Relaxed structures: amorphous SiO2/HfO2 with an oxide layer of 75% Pb and 25% Nb

Each slab has the added oxide between SiO2 below and HfO2 above. Learned potentials melted, quenched and relaxed it. DFT then relaxed only its middle, for up to 12 steps.

A slab (Hf24Nb2O107Pb6Si24), relaxed in r2SCAN:
163
Lattice="10.5 0 0 0 10.5 0 0 0 30" pbc="T T F"
O 2.996 5.014 5.173
O 5.246 6.572 5.514
O 5.366 3.873 5.574
Si 4.455 5.193 5.876
O 0.257 4.085 6.138
O 7.318 8.254 6.109
Si 1.819 4.564 6.241
O 7.016 1.911 6.313
O 10.146 8.079 6.463
Si 5.887 7.631 6.599
O 3.101 0.407 6.694
Si 5.922 2.995 6.834
O 2.465 3.141 6.762
O 1.563 6.036 6.904
Si 8.675 8.676 6.946
O 4.772 8.794 6.851
O 8.685 10.321 6.995
Si 8.118 1.306 7.347
Si 0.922 7.451 7.343
O 2.119 8.527 7.28
Si 3.167 1.871 7.442
Si 3.418 9.474 7.427
O 9.255 2.443 7.458
O 4.248 5.209 7.534
O 4.739 2.2 7.59
Si 10.026 3.853 7.591
O 6.521 4.073 7.925
O 9.201 5.213 7.991
O 6.17 6.789 7.972
Si 5.619 5.339 8.444
O 8.483 7.932 8.372
O 0.644 3.569 8.745
O 7.323 1.287 8.761
O 0.328 7.123 8.837
O 2.486 1.594 8.898
Si 9.276 6.598 8.89
O 3.622 9.763 9.03
O 10.376 1.082 9.646
Si 0.932 2.33 9.726
Si 2.859 0.231 10.021
O 5.388 5.46 10.022
Si 7.321 1.329 10.374
O 9.779 8.923 10.448
O 8.917 6.465 10.459
O 1.556 9.98 10.534
O 7.561 10.263 10.728
O 5.937 8.001 10.775
Si 10.448 10.335 10.784
O 5.831 1.661 10.922
O 8.276 2.448 11.088
O 1.587 2.591 11.103
Si 5.08 6.638 11.155
O 3.519 6.949 11.239
O 3.648 0.507 11.366
Si 9.405 7.695 11.48
Si 6.855 9.065 11.581
Si 5.062 0.837 12.081
O 10.147 0.273 12.257
O 8.056 8.229 12.292
O 0.146 7.293 12.392
O 5.821 9.954 12.528
Si 8.375 3.036 12.639
O 5.655 6.095 12.569
Pb 2.234 8.062 12.595
O 7.801 4.567 12.858
Pb 1.287 1.562 13.134
O 9.858 2.962 13.229
O 4.717 1.737 13.364
O 7.278 2.13 13.484
Si 6.546 5.289 13.636
Si 5.867 2.476 14.265
O 5.643 4.071 14.274
O 6.929 6.25 14.878
O 1.688 2.776 15.176
Pb 7.739 0.063 15.387
Pb 10.227 3.862 15.384
O 3.141 7.724 15.572
O 5.987 1.763 15.692
O 2.98 0.48 15.982
Pb 0.706 7.496 15.965
O 8.749 8.489 16.008
O 9.26 1.936 16.101
Si 2.53 2.011 16.331
O 3.917 2.884 16.522
Nb 7.777 7.028 16.489
O 5.645 9.333 16.546
Hf 3.575 9.204 16.726
O 9.041 5.868 16.822
Pb 3.652 5.542 16.947
O 1.417 5.825 17.316
O 1.592 8.953 17.493
Nb 5.466 2.291 17.624
O 7.05 3.25 17.643
O 1.695 2.102 17.705
O 7.358 0.519 17.8
Hf 8.681 2.083 17.944
O 7.078 7.555 18.202
Hf 6.206 9.383 18.483
O 4.314 8.475 18.588
O 4.919 0.738 18.707
O 4.692 3.552 18.778
O 9.851 3.538 18.858
O 9.997 0.622 19.003
O 10.1 7.559 19.001
O 3.312 5.947 19.21
Hf 1.191 6.06 19.301
Hf 0.805 9.346 19.283
Hf 1.118 2.264 19.59
O 2.132 0.206 19.799
O 1.748 4.218 19.871
O 7.878 2.207 20.114
O 7.662 9.306 20.146
O 1.949 7.828 20.195
O 7.793 5.687 20.332
Hf 3.92 7.535 20.432
Hf 3.792 4.077 20.491
Hf 8.746 7.407 20.462
Hf 3.955 0.752 20.589
Hf 8.833 4.02 20.562
Hf 8.749 0.465 20.652
O 2.686 2.32 20.829
O 10.263 5.778 20.944
O 10.13 9.344 21.038
O 4.851 9.352 20.978
O 10.224 2.246 21.119
O 5.084 2.354 21.097
O 4.842 5.819 21.104
O 3.766 0.567 22.684
O 9.017 0.567 22.674
O 3.768 4.046 22.683
O 9.018 4.045 22.675
O 3.78 7.556 22.68
O 9.031 7.556 22.67
O 1.047 0.558 22.88
O 6.295 0.557 22.879
O 1.048 4.051 22.881
O 6.296 4.051 22.879
O 1.058 7.554 22.871
O 6.306 7.555 22.867
Hf 5.179 2.305 23.17
Hf 10.431 2.304 23.164
Hf 5.191 5.804 23.161
Hf 10.444 5.802 23.157
Hf 5.191 9.305 23.163
Hf 10.444 9.305 23.155
Hf 2.521 0.555 24.271
Hf 7.774 0.556 24.262
Hf 2.523 4.051 24.27
Hf 7.774 4.051 24.263
Hf 2.529 7.553 24.264
Hf 7.781 7.554 24.255
O 9.068 2.305 24.643
O 3.825 5.803 24.634
O 9.076 5.803 24.625
O 3.825 9.306 24.635
O 9.076 9.307 24.624
O 1.373 2.304 24.693
O 3.817 2.306 24.652
O 6.626 2.305 24.692
O 1.384 5.807 24.688
O 6.636 5.809 24.684
O 1.383 9.301 24.686
O 6.637 9.302 24.685

A slab (Hf24Nb2O107Pb6Si24), relaxed in r2SCAN:
163
Lattice="10.5 0 0 0 10.5 0 0 0 30" pbc="T T F"
O 1.71 0.561 5.473
O 2.025 3.406 5.601
O 8.828 3.955 5.912
O 2.77 6.049 5.863
O 9.518 6.581 5.853
O 10.242 9.147 5.947
O 4.935 7.755 5.976
O 2.35 8.626 5.981
Si 1.447 2 6.194
O 10.325 1.927 6.317
Si 1.227 9.735 6.316
O 7.623 1.511 6.422
Si 3.375 7.465 6.431
O 7.717 8.217 6.528
Si 2.111 4.739 6.577
Si 9.323 7.994 6.635
Si 8.882 2.516 6.689
Si 9.522 5.212 6.696
Si 6.15 8.318 6.947
O 5.924 9.937 7.04
O 0.576 4.932 7.075
Si 6.875 0.625 7.588
O 2.175 1.933 7.651
O 3.033 4.495 7.872
O 1.116 10.161 7.906
O 8.635 5.38 8.063
O 3.365 7.484 8.057
O 9.944 7.774 8.141
O 8.842 2.826 8.287
O 5.944 7.46 8.328
O 8.086 10.448 8.433
O 5.98 1.523 8.58
Si 1.67 0.915 8.804
Si 8.258 4.146 9.038
Si 4.543 7.228 9.146
O 6.67 3.954 9.262
Si 3.419 4.504 9.415
Si 5.768 2.684 9.682
O 4.466 5.706 9.678
O 2.947 0.446 9.772
O 4.217 3.152 9.808
Si 9.716 7.745 9.758
O 0.647 1.482 9.919
Si 8.371 10.341 10.005
O 0.674 7.133 10.182
O 9.59 9.321 10.234
O 2.074 4.752 10.295
O 8.998 4.311 10.438
O 8.485 6.99 10.405
O 4.421 8.114 10.472
O 8.771 1.31 10.576
O 6.964 10.055 10.767
O 6.279 2.181 11.128
Si 1.395 6.031 11.075
Si 10.227 1.503 11.254
Si 3.199 0.323 11.402
Si 6.378 0.694 11.774
Pb 6.842 6.496 11.824
Si 9.588 4.375 11.921
O 2.586 6.71 11.902
Si 3.572 7.998 11.889
O 2.692 9.358 11.917
O 4.79 0.324 11.954
O 10.377 2.936 12.04
O 0.325 5.404 12.109
O 2.354 1.443 12.153
O 10.099 0.523 12.553
O 8.449 4.659 13.001
O 7.385 0.733 13.088
O 4.566 7.771 13.097
O 7.372 8.21 13.087
Pb 1.948 3.127 13.4
Si 8.94 0.571 13.717
Si 8.304 8.235 14.371
O 9.303 6.968 14.542
Pb 5.274 9.337 14.474
O 9.128 9.635 14.465
O 9.201 1.681 14.851
O 6.654 5.656 14.884
O 0.014 4.237 14.996
Hf 8.667 5.02 15.057
O 1.504 1.563 15.409
O 3.872 3.057 15.464
O 7.312 8.359 15.698
Pb 3.115 5.284 15.767
O 4.791 7.693 16.005
Hf 10.293 2.636 16.284
Nb 3.03 1.793 16.448
Nb 6.276 6.69 16.375
O 4.178 0.28 16.487
Pb 0.047 7.2 16.66
O 8.652 3.741 16.808
O 8.348 6.173 16.791
O 4.972 5.187 16.932
O 1.686 3.685 17.197
Pb 8.216 10.105 17.461
O 10.213 1.545 17.998
O 9.538 8.383 18.124
O 6.393 1.33 18.359
O 3.137 1.417 18.367
O 6.521 6.504 18.421
Hf 4.861 0.048 18.52
O 2.924 6.354 18.488
O 6.411 9.178 18.539
Hf 8.2 4.984 18.587
O 10.203 5.753 18.613
Hf 4.795 5.268 18.928
Hf 1.513 4.855 18.959
O 6.341 4.065 19.293
O 3.433 3.972 19.555
O 8.669 3.321 19.651
O 4.127 9.083 19.664
O 1.167 8.627 19.899
Hf 10.066 1.848 19.955
Hf 6.802 2.237 20.031
O 1.041 3.296 20.048
Hf 9.966 7.605 20.004
Hf 2.833 7.684 20.121
Hf 6.71 7.816 20.069
Hf 2.825 2.153 20.181
O 4.805 1.226 20.442
O 8.206 6.19 20.364
O 8.371 8.718 20.442
O 4.837 6.488 20.54
O 1.303 0.879 20.592
O 8.304 0.963 20.551
O 1.328 6.129 20.605
O 3.033 2.167 22.207
O 6.533 2.175 22.212
O 10.027 2.171 22.201
O 3.041 7.416 22.202
O 6.548 7.423 22.206
O 10.032 7.417 22.197
O 3.038 4.888 22.403
O 6.537 4.895 22.409
O 10.037 4.889 22.399
O 3.04 10.14 22.394
O 6.538 10.144 22.402
O 10.034 10.144 22.391
Hf 1.286 0.756 22.68
Hf 4.788 0.759 22.693
Hf 8.286 0.763 22.686
Hf 1.287 6.002 22.684
Hf 4.788 6.007 22.692
Hf 8.29 6.01 22.688
Hf 3.034 3.418 23.795
Hf 6.535 3.424 23.799
Hf 10.033 3.419 23.791
Hf 3.039 8.67 23.785
Hf 6.543 8.672 23.791
Hf 10.038 8.671 23.781
O 1.278 2.122 24.156
O 4.781 2.125 24.169
O 8.286 2.129 24.164
O 1.285 4.565 24.218
O 4.782 4.568 24.223
O 8.287 4.573 24.22
O 1.287 7.374 24.151
O 4.793 7.375 24.161
O 8.297 7.379 24.163
O 1.289 9.816 24.206
O 4.788 9.816 24.215
O 8.291 9.822 24.213

A slab (Hf24Nb2O107Pb6Si24), relaxed in r2SCAN:
163
Lattice="10.5 0 0 0 10.5 0 0 0 30" pbc="T T F"
O 8.546 9.016 5.28
O 9.991 1.163 5.477
O 8.214 6.169 5.51
O 1.482 3.083 5.906
O 9.409 3.753 5.923
Si 7.879 7.685 6.044
Si 9.007 10.452 6.032
O 6.736 4.058 6.106
O 7.59 0.715 6.249
O 2.165 5.665 6.189
O 6.249 7.796 6.199
Si 10.462 2.546 6.266
Si 8.198 4.75 6.353
O 4.088 3.887 6.526
O 3.49 7.952 6.493
Si 2.477 4.132 6.674
O 5.176 10.099 6.715
Si 4.969 8.501 6.937
Si 2.273 7.023 7.087
O 0.841 7.789 7.137
Si 5.566 3.624 7.155
Si 6.334 0.602 7.267
O 9.816 9.944 7.357
O 5.664 2.043 7.467
O 8.616 7.689 7.482
O 10.492 2.224 7.849
Si 10.016 8.405 7.858
O 8.33 4.993 7.97
O 2.137 4.033 8.259
O 4.992 8.235 8.526
O 6.987 0.029 8.632
O 5.89 4.426 8.553
O 2.608 6.528 8.612
Si 7.31 4.896 9.234
Si 0.003 1.908 9.406
Si 2.343 5.152 9.403
O 10.228 8.368 9.475
O 9.133 1.139 9.73
O 7.161 6.373 9.897
Si 7.77 0.368 10.008
O 1.28 1.12 10.036
Pb 4.528 9.728 10.034
O 10.346 3.283 10.188
O 7.531 3.691 10.301
O 1.064 5.554 10.3
O 3.34 4.379 10.416
O 8.224 9.513 10.751
O 6.783 1.274 10.945
Si 9.695 8.852 10.928
Si 0.06 4.573 11.062
Si 6.304 7.005 11.159
O 9.182 5.353 11.275
O 5.044 6.025 11.26
O 5.819 8.501 11.251
Si 1.446 0.427 11.537
Si 6.852 2.826 11.479
Si 4.327 4.676 11.644
O 0.16 9.93 11.615
O 5.358 3.406 11.849
O 2.849 10.243 11.855
O 9.603 7.728 12.083
O 0.553 4.146 12.527
Si 8.811 6.38 12.456
O 7.23 6.625 12.506
O 1.192 1.449 12.8
O 7.709 2.83 12.868
O 3.536 4.987 13.003
Pb 9.595 1.392 13.696
Pb 3.26 1.009 13.922
O 9.324 5.685 13.863
Si 0.147 4.688 13.996
Si 2.969 5.222 14.49
O 1.388 5.596 14.455
O 10.321 3.327 14.815
Pb 6.697 3.588 14.776
O 3.191 3.741 15.139
O 3.744 6.345 15.367
O 2.499 0.113 15.736
O 8.075 2.444 15.934
O 8.496 8.6 16.453
Pb 8.113 6.519 16.643
Hf 9.784 2.955 16.852
O 9.871 4.952 16.898
O 4.353 2.129 16.953
O 1.328 2.456 16.969
Nb 3.072 3.369 17.04
O 0.848 9.018 17.029
Si 2.286 9.732 17.048
O 2.038 5.262 17.051
O 3.412 8.533 17.117
Nb 3.444 6.6 17.314
O 4.523 4.897 17.633
O 9.952 0.891 17.947
Hf 9.61 9.271 17.877
Pb 6.267 1.669 18.287
O 9.759 7.083 18.418
O 2.28 0.081 18.557
Hf 0.494 5.495 18.554
O 7.647 3.89 18.759
O 4.771 7.098 18.791
O 10.294 3.448 18.873
O 2.162 6.796 18.859
O 7.662 10.005 18.857
O 2.403 3.394 18.96
O 7.249 6.952 19.037
Hf 1.031 1.745 19.095
Hf 6.042 5.103 19.323
O 4.977 10.464 19.264
Hf 6.061 8.735 19.462
O 5.19 3.204 19.675
O 9.784 8.965 20.048
Hf 8.762 3.559 20.41
O 9.909 5.405 20.374
Hf 8.805 7.109 20.372
Hf 3.342 6.989 20.531
Hf 3.36 10.245 20.456
Hf 8.684 0.129 20.562
O 10.107 1.586 20.559
Hf 3.508 3.666 20.604
O 2.451 1.641 20.835
O 4.668 5.398 20.751
O 7.519 1.805 20.9
O 4.656 8.605 20.877
O 2.155 8.717 20.948
O 2.182 5.237 20.996
O 7.403 5.159 20.973
O 7.383 8.722 21.028
O 3.347 3.474 22.619
O 8.597 3.475 22.626
O 3.349 6.973 22.617
O 8.6 6.971 22.624
O 3.348 10.47 22.617
O 8.6 10.472 22.626
O 0.819 3.477 22.814
O 6.072 3.478 22.817
O 0.822 6.976 22.816
O 6.073 6.978 22.818
O 0.821 10.477 22.817
O 6.073 10.479 22.816
Hf 1.935 1.728 23.101
Hf 7.187 1.728 23.108
Hf 1.936 5.227 23.102
Hf 7.187 5.228 23.11
Hf 1.937 8.727 23.102
Hf 7.188 8.728 23.109
Hf 4.6 3.477 24.203
Hf 9.852 3.476 24.208
Hf 4.6 6.977 24.203
Hf 9.852 6.976 24.208
Hf 4.599 10.476 24.202
Hf 9.852 10.476 24.209
O 0.498 1.728 24.63
O 3.305 1.725 24.572
O 5.746 1.727 24.63
O 8.556 1.728 24.581
O 0.5 5.226 24.628
O 3.307 5.228 24.573
O 5.747 5.226 24.631
O 8.557 5.228 24.584
O 0.499 8.728 24.628
O 3.307 8.725 24.575
O 5.747 8.729 24.63
O 8.558 8.724 24.583

A slab (Hf24Nb2O107Pb6Si24), relaxed in r2SCAN:
163
Lattice="10.5 0 0 0 10.5 0 0 0 30" pbc="T T F"
O 1.194 2.421 5.308
O 9.444 0.815 5.668
O 3.773 2.955 5.733
O 1.853 4.984 5.691
O 1.628 7.661 5.786
O 5.391 8.342 5.942
Si 2.246 3.444 6.026
O 3.962 6.274 6.012
O 7.312 9.922 5.967
O 5.031 0.62 6.082
Si 0.433 1.247 6.13
O 1.341 10.381 6.087
O 9.752 8.802 6.256
Si 2.404 6.354 6.381
O 6.418 5.698 6.513
Si 0.856 8.887 6.524
Si 8.786 10.09 6.519
Si 4.861 2.137 6.64
Si 5.823 9.786 6.556
O 6.269 3.005 6.652
Si 5.295 6.881 6.655
Si 6.443 4.4 7.505
O 0.125 1.775 7.633
O 2.088 3.343 7.625
O 2.34 6.485 8.01
O 1.108 8.76 8.122
O 8.699 10.322 8.135
O 4.353 1.982 8.191
O 5.719 9.681 8.184
O 5.27 7.155 8.257
O 5.158 4.375 8.501
O 7.704 4.504 8.536
Si 0.986 2.712 8.613
Si 1.553 7.498 9.023
Si 5.941 8.342 9.113
Si 4.501 3.076 9.348
O 0.121 3.906 9.26
O 7.558 8.427 9.528
O 0.341 6.639 9.588
Si 8.479 9.803 9.636
O 0.982 1.572 9.808
O 3.097 2.77 10.222
Si 7.763 4.55 10.165
O 2.484 8.065 10.212
Si 0.066 5.185 10.291
O 7.601 0.402 10.443
O 9.981 9.879 10.398
O 3.489 0.026 10.501
O 5.551 2.681 10.507
O 5.107 8.481 10.468
O 8.066 3.052 10.664
O 9.008 5.415 10.669
O 6.462 5.259 10.82
Si 3.639 8.96 10.926
Si 0.221 0.755 10.986
Si 2.963 1.387 11.221
Si 7.992 1.64 11.409
O 0.946 5.072 11.616
O 9.539 1.418 11.887
O 1.563 0.824 11.966
Si 5.439 2.516 12.128
Si 5.874 5.468 12.324
O 4.475 6.273 12.261
O 4.034 1.751 12.422
O 6.81 1.712 12.544
O 3.516 8.711 12.522
O 5.517 3.944 12.876
Pb 0.437 6.653 13.049
O 6.924 6.197 13.27
Si 3.828 7.311 13.353
O 2.437 6.722 13.927
O 4.875 7.52 14.575
O 7.5 8.925 14.78
Pb 1.009 0.52 14.896
O 9.325 0.938 15.067
Nb 6.984 6.773 15.175
O 8.774 6.49 15.306
O 10.451 9.141 15.455
Pb 6.615 2.81 15.698
O 6.356 5.12 15.797
O 4.478 2.456 15.933
Nb 8.618 9.88 15.85
Pb 3.803 5.753 16.217
Pb 4.69 9.208 16.43
Pb 10.45 7.218 16.668
O 2.367 1.061 16.937
O 6.363 7.616 16.88
O 7.473 0.548 16.952
Si 3.262 2.44 16.961
O 2.412 3.837 17.009
O 2.951 7.762 16.964
O 8.849 8.671 17.523
O 3.693 2.38 18.583
O 8.833 5.881 18.64
O 6.31 2.618 18.729
O 8.815 2.618 18.748
O 3.616 5.871 18.719
O 3.731 9.556 18.723
O 1.117 5.999 18.839
Hf 7.461 7.619 18.759
O 1.145 9.423 18.799
Hf 7.503 0.926 18.909
O 6.325 5.845 18.86
Hf 2.512 7.727 18.941
O 6.543 9.514 18.934
O 1.16 2.44 18.984
Hf 2.346 0.645 19.092
Hf 2.291 4.261 19.108
Hf 7.661 4.268 19.238
O 9.123 0.51 20.061
O 9.06 7.853 20.183
Hf 10.192 2.45 20.29
Hf 4.958 2.469 20.316
Hf 4.955 5.947 20.316
Hf 10.184 6.028 20.282
Hf 10.337 9.395 20.348
Hf 5.054 9.482 20.315
O 3.805 0.759 20.543
O 3.78 4.143 20.52
O 3.862 7.73 20.454
O 6.352 0.826 20.725
O 9.058 4.27 20.658
O 6.351 7.671 20.705
O 1.071 0.67 20.789
O 6.329 4.183 20.813
O 1.034 4.256 20.757
O 1.091 7.697 20.78
O 5.18 2.468 22.434
O 10.43 2.47 22.432
O 5.179 5.971 22.433
O 10.429 5.971 22.431
O 5.179 9.469 22.431
O 10.429 9.472 22.43
O 2.458 2.462 22.628
O 7.707 2.464 22.629
O 2.457 5.961 22.628
O 7.708 5.962 22.63
O 2.457 9.463 22.628
O 7.707 9.463 22.627
Hf 1.344 0.713 22.917
Hf 6.594 0.712 22.916
Hf 1.345 4.212 22.916
Hf 6.595 4.214 22.917
Hf 1.345 7.713 22.914
Hf 6.595 7.713 22.916
Hf 3.93 2.462 24.018
Hf 9.181 2.463 24.018
Hf 3.93 5.962 24.017
Hf 9.181 5.963 24.016
Hf 3.931 9.461 24.016
Hf 9.181 9.462 24.017
O 2.785 0.712 24.442
O 5.226 0.714 24.388
O 8.035 0.712 24.441
O 10.476 0.717 24.39
O 2.784 4.211 24.443
O 5.225 4.217 24.389
O 8.035 4.212 24.445
O 10.476 4.218 24.386
O 2.785 7.711 24.44
O 5.226 7.717 24.389
O 8.036 7.712 24.442
O 10.476 7.718 24.387

A slab (Hf24Nb2O107Pb6Si24), relaxed in r2SCAN:
163
Lattice="10.5 0 0 0 10.5 0 0 0 30" pbc="T T F"
O 4.05 3.231 5.39
O 6.595 4.036 5.463
O 1.349 4.02 5.643
O 7.47 6.649 5.653
O 6.12 1.372 5.8
O 5.039 7.69 5.808
O 3.249 5.728 5.873
Si 5.555 2.891 5.975
O 6.96 9.418 6.01
Si 2.902 4.169 6.123
O 9.084 4.483 6.061
Si 7.578 5.099 6.227
Si 6.583 7.89 6.289
O 8.576 0.774 6.481
Si 0.034 3.964 6.627
Si 3.808 7.034 6.637
Si 7.029 0.372 6.736
O 2.605 8.134 6.747
O 0.008 2.388 7.015
O 0.534 10.145 6.979
Si 9.966 0.881 7.291
O 5.448 2.96 7.581
Si 1.488 8.949 7.633
O 2.979 3.756 7.714
O 0.316 5.029 7.819
O 6.995 5.216 7.762
O 6.71 7.757 7.914
O 4.504 6.445 8.011
O 0.514 7.755 8.188
O 6.599 0.377 8.36
Si 4.164 3.02 8.538
Si 6.077 6.374 8.481
O 2.411 9.719 8.718
O 9.461 0.794 8.821
Si 0.559 6.25 8.829
O 3.743 1.508 8.947
Si 7.915 0.537 9.393
O 1.954 5.784 9.631
Si 3.345 0.153 9.709
O 4.08 3.962 9.891
O 9.837 6.274 9.869
O 6.29 6.267 10.041
O 7.569 9.693 10.337
O 4.815 10.161 10.329
O 7.084 1.498 10.448
Si 2.953 4.926 10.603
Si 6.256 0.111 10.939
Pb 8.136 7.092 10.9
O 2.416 0.431 11.013
O 3.733 6.026 11.534
O 2.566 8.419 11.585
O 2.182 4.017 11.737
Si 2.158 9.87 12.204
O 6.21 0.151 12.523
Si 3.141 7.192 12.461
O 0.565 9.854 12.611
O 9.944 7.473 13.003
Si 1.404 3.716 13.132
O 0.139 4.788 13.194
O 1.005 2.2 13.319
O 1.923 6.672 13.408
O 4.337 7.694 13.446
O 8.521 9.695 13.402
Si 9.995 9.036 13.526
O 3.036 10.133 13.547
Si 0.366 6.307 13.704
Si 7.164 0.007 13.827
O 7.658 1.455 14.424
Pb 6.03 5.91 14.369
O 2.273 4.074 14.572
Pb 1.716 0.857 14.934
O 6.241 9.741 14.861
O 7.356 4.095 14.954
Nb 4.381 8.84 15.07
O 0.004 9.066 15.056
O 0.004 6.394 15.272
Si 7.012 2.599 15.415
O 5.442 2.218 15.595
O 2.737 8.233 15.777
O 4.573 5.012 15.878
O 5.411 7.61 15.909
O 4.083 10.493 16.211
Nb 2.997 4.376 16.302
Hf 0.938 7.775 16.479
Pb 9.487 4.269 16.63
Si 4.579 1.428 16.734
Pb 9.525 0.587 16.798
O 3.229 2.412 16.845
O 7.729 2.469 16.884
O 1.9 5.772 16.974
O 0.479 2.436 17.078
O 0.79 9.592 17.441
Pb 6.492 9.047 17.969
O 5.424 1.325 18.12
O 0.122 7.111 18.316
O 2.996 4.204 18.598
O 5.306 7.188 18.639
Hf 1.788 2.376 18.666
O 7.973 7.399 18.703
O 2.965 0.629 18.813
O 8.183 0.704 18.769
O 5.713 4.137 18.763
O 8.255 4.273 18.777
Hf 7.019 2.47 18.931
O 2.594 7.748 19.001
Hf 1.583 5.852 19.143
Hf 6.697 5.859 19.233
Hf 1.66 9.607 19.224
O 0.571 3.931 19.314
O 0.518 1.042 19.542
O 5.316 9.452 19.996
Hf 9.347 7.598 20.173
Hf 4.342 0.666 20.32
Hf 4.295 4.082 20.306
Hf 4.217 7.659 20.278
O 0.07 9.203 20.332
Hf 9.298 0.415 20.395
Hf 9.467 4.297 20.413
O 5.584 2.299 20.497
O 0.119 6.019 20.596
O 8.4 2.422 20.711
O 2.93 2.463 20.696
O 2.901 5.801 20.738
O 5.402 5.847 20.746
O 8.1 5.867 20.812
O 8.15 9.292 20.832
O 2.957 9.468 20.874
O 4.08 0.63 22.463
O 9.329 0.631 22.456
O 4.078 4.127 22.464
O 9.327 4.128 22.459
O 4.075 7.625 22.457
O 9.325 7.626 22.452
O 1.544 7.628 22.647
O 6.795 7.627 22.646
O 1.55 0.63 22.657
O 6.797 0.626 22.654
O 1.547 4.128 22.658
O 6.796 4.125 22.656
Hf 2.664 2.379 22.948
Hf 7.913 2.377 22.941
Hf 2.661 5.879 22.941
Hf 7.911 5.877 22.935
Hf 2.661 9.377 22.939
Hf 7.911 9.376 22.933
Hf 0.075 0.626 24.044
Hf 5.326 0.624 24.048
Hf 0.072 4.128 24.047
Hf 5.325 4.126 24.049
Hf 0.072 7.627 24.039
Hf 5.324 7.625 24.041
O 4.027 2.38 24.427
O 9.276 2.379 24.419
O 4.026 5.88 24.419
O 9.274 5.882 24.415
O 4.027 9.375 24.414
O 9.276 9.378 24.409
O 1.218 2.378 24.471
O 6.47 2.374 24.468
O 1.217 5.88 24.465
O 6.469 5.878 24.463
O 1.219 9.374 24.464
O 6.471 9.373 24.464

A slab (Hf24Nb2O107Pb6Si24), relaxed in r2SCAN:
163
Lattice="10.5 0 0 0 10.5 0 0 0 30" pbc="T T F"
O 5.556 5.339 5.466
O 2.915 6.08 5.492
O 3.831 10.454 5.505
O 4.749 7.971 5.586
O 6.627 9.704 5.609
O 1.243 9.675 5.74
O 7.293 3.114 6.018
Si 4.431 6.442 5.971
O 9.223 9.119 6.008
Si 5.069 9.499 6.045
O 1.045 4.351 6.126
O 0.517 7.113 6.125
Si 2.395 0.167 6.303
O 1.891 1.73 6.358
O 9.864 2.401 6.429
Si 1.555 5.878 6.382
Si 6.113 4.17 6.464
Si 0.204 8.68 6.516
Si 7.862 9.688 6.686
Si 0.844 2.901 6.863
O 4.822 3.277 6.936
Si 8.362 2.306 6.995
O 8.015 0.734 7.174
O 4.457 6.346 7.585
O 5.171 9.845 7.644
O 6.718 4.893 7.803
O 2.683 10.059 7.79
O 7.599 8.615 7.901
O 1.917 5.953 7.963
O 0.293 8.938 8.123
Si 4.509 2.993 8.516
O 8.348 3.036 8.466
O 0.941 3.118 8.476
Si 3.371 5.82 8.648
Si 4.021 10.445 8.626
O 3.85 1.557 8.715
Si 7.117 3.914 9.046
O 3.652 4.265 9.065
O 5.883 2.925 9.371
Si 7.688 8.78 9.502
Si 0.265 8.779 9.716
Si 0.741 3.467 10.083
O 3.297 6.595 10.078
O 9.203 8.793 10.075
O 4.151 9.815 10.071
O 7.098 10.166 10.137
O 6.947 7.536 10.236
O 7.404 4.774 10.347
O 0.845 7.388 10.275
O 1.056 10.035 10.335
O 1.582 4.769 10.538
O 9.784 3.954 10.63
O 1.152 2.129 10.905
Si 1.891 6.322 10.879
Si 8.64 4.789 11.4
Si 1.333 0.624 11.495
O 8.821 6.399 11.73
Si 4.153 9.992 11.691
Si 7.409 7.272 11.78
Si 7.073 10.304 11.764
O 2.859 0.45 12.032
O 5.558 0.258 12.15
O 8.157 0.853 12.329
O 4.164 8.567 12.365
O 7.481 8.818 12.416
O 1.792 6.433 12.492
O 0.249 0.292 12.668
O 8.08 4.094 12.72
O 6.409 6.488 12.755
Pb 5.654 4.349 13.048
Si 9.427 0.929 13.366
O 9.782 2.345 13.916
O 4.01 5.884 13.888
Si 2.533 6.5 13.927
Pb 5.174 7.939 14.171
O 2.715 8.034 14.516
Pb 8.947 4.113 14.743
O 8.956 10.472 14.658
Pb 9.363 8.218 15.016
O 6.622 4.147 15.173
O 1.628 6.016 15.235
O 6.589 1.463 16.036
Pb 2.486 3.665 16.221
Nb 8.089 0.569 16.421
Nb 2.088 7.722 16.398
O 0.581 8.728 16.431
O 9.263 1.897 16.777
Hf 5.798 3.386 16.828
O 4.308 4.951 16.825
O 4.17 2.236 16.927
O 3.509 8.784 16.915
O 8.385 9.053 16.853
Pb 8.919 5.456 17.993
O 2.197 6.684 18.044
O 7.445 3.372 18.218
O 7.829 0.436 18.448
O 2.502 3.704 18.534
O 2.632 0.32 18.674
O 5.161 0.276 18.708
O 10.351 0.312 18.731
O 10.232 3.774 18.687
O 10.087 7.347 18.706
Hf 3.814 5.466 18.805
O 4.916 7.265 18.758
Hf 9.211 9.127 18.816
Hf 9.133 2.076 18.939
O 5.069 3.748 18.863
Hf 3.896 9.173 18.863
Hf 3.782 1.97 18.987
O 7.511 5.638 19.783
O 7.569 8.836 19.924
Hf 1.047 7.132 20.141
O 2.333 8.796 20.094
Hf 1.26 0.252 20.188
Hf 6.504 0.299 20.168
Hf 1.166 3.82 20.178
Hf 6.555 3.794 20.18
Hf 6.29 7.223 20.238
O 2.398 5.549 20.307
O 7.69 2.053 20.426
O 2.353 2.059 20.459
O 5.15 1.954 20.63
O 10.366 2.019 20.628
O 10.349 9.048 20.637
O 5.119 5.493 20.661
O 10.402 5.493 20.704
O 5.136 9.065 20.653
O 1.036 0.252 22.306
O 6.284 0.255 22.302
O 1.032 3.757 22.301
O 6.282 3.757 22.299
O 1.033 7.257 22.303
O 6.283 7.258 22.301
O 3.755 0.262 22.497
O 9.007 0.256 22.497
O 3.755 3.765 22.495
O 9.005 3.756 22.493
O 3.754 7.267 22.497
O 9.006 7.26 22.497
Hf 4.87 2.013 22.783
Hf 10.121 2.007 22.784
Hf 4.87 5.515 22.783
Hf 10.12 5.508 22.784
Hf 4.873 9.014 22.785
Hf 10.124 9.008 22.789
Hf 2.288 0.261 23.89
Hf 7.536 0.256 23.886
Hf 2.285 3.763 23.885
Hf 7.533 3.756 23.884
Hf 2.285 7.263 23.889
Hf 7.535 7.257 23.886
O 0.989 2.013 24.259
O 3.431 2.014 24.308
O 6.238 2.011 24.258
O 8.68 2.007 24.308
O 0.989 5.513 24.259
O 3.431 5.515 24.309
O 6.239 5.511 24.257
O 8.68 5.505 24.307
O 0.994 9.008 24.264
O 3.437 9.015 24.316
O 6.243 9.009 24.259
O 8.685 9.009 24.314
